Relaxed structures: Fm-3m Al(100) on I-42d MgGeAs2(110)

12 cells of Al(100) on 2 of MgGeAs2(110), with [011] along [1-10]; the film is strained by −0.4% and −1.6% in the plane and +1.2% along its normal. The learned potential PET-MAD placed the film on the substrate, for up to three pairs of terminations. DFT then relaxed up to 6 Å on each side of the interface, with the rest of the substrate held and the rest of the film rigid, and the same atoms of each slab alone.

The strained slab of Fm-3m Al(100) alone (Al72), relaxed in r2SCAN+rVV10:
72
Lattice="5.0837 6.695 0 -8.8169 6.695 0 0 0 24" pbc="T T F"
Al 0.841 2.249 6.947
Al -1.363 3.923 6.947
Al 2.535 4.481 6.947
Al -3.568 5.596 6.947
Al 0.331 6.154 6.947
Al 4.23 6.712 6.947
Al -5.772 7.27 6.947
Al -1.873 7.828 6.947
Al 2.026 8.386 6.947
Al -4.077 9.502 6.947
Al -0.179 10.06 6.947
Al -2.383 11.734 6.947
Al -1.109 1.97 8.984
Al -3.313 3.644 8.984
Al 0.586 4.202 8.984
Al -5.518 5.317 8.984
Al -1.619 5.875 8.984
Al 2.28 6.433 8.984
Al -7.722 6.991 8.984
Al -3.823 7.549 8.984
Al 0.076 8.107 8.984
Al -6.027 9.223 8.984
Al -2.128 9.781 8.984
Al -4.333 11.455 8.984
Al 0.84 2.249 10.976
Al -1.364 3.922 10.976
Al 2.534 4.48 10.976
Al -3.569 5.596 10.976
Al 0.33 6.154 10.976
Al 4.229 6.712 10.976
Al -5.773 7.27 10.976
Al -1.874 7.828 10.976
Al 2.025 8.386 10.976
Al -4.078 9.502 10.976
Al -0.18 10.059 10.976
Al -2.384 11.733 10.976
Al -1.111 1.97 13.015
Al -3.315 3.643 13.015
Al 0.584 4.201 13.015
Al -5.519 5.317 13.015
Al -1.62 5.875 13.015
Al 2.279 6.433 13.015
Al -7.723 6.991 13.015
Al -3.824 7.549 13.015
Al 0.075 8.107 13.015
Al -6.028 9.222 13.015
Al -2.13 9.78 13.015
Al -4.334 11.454 13.015
Al 0.839 2.249 15.045
Al -1.365 3.923 15.045
Al 2.534 4.481 15.045
Al -3.569 5.596 15.045
Al 0.33 6.154 15.045
Al 4.229 6.712 15.045
Al -5.773 7.27 15.045
Al -1.875 7.828 15.045
Al 2.024 8.386 15.045
Al -4.079 9.502 15.045
Al -0.18 10.06 15.045
Al -2.384 11.733 15.045
Al -1.109 1.968 17.09
Al -3.313 3.642 17.09
Al 0.586 4.2 17.09
Al -5.517 5.316 17.09
Al -1.618 5.874 17.09
Al 2.28 6.432 17.09
Al -7.721 6.99 17.09
Al -3.823 7.548 17.09
Al 0.076 8.105 17.09
Al -6.027 9.221 17.09
Al -2.128 9.779 17.09
Al -4.332 11.453 17.09
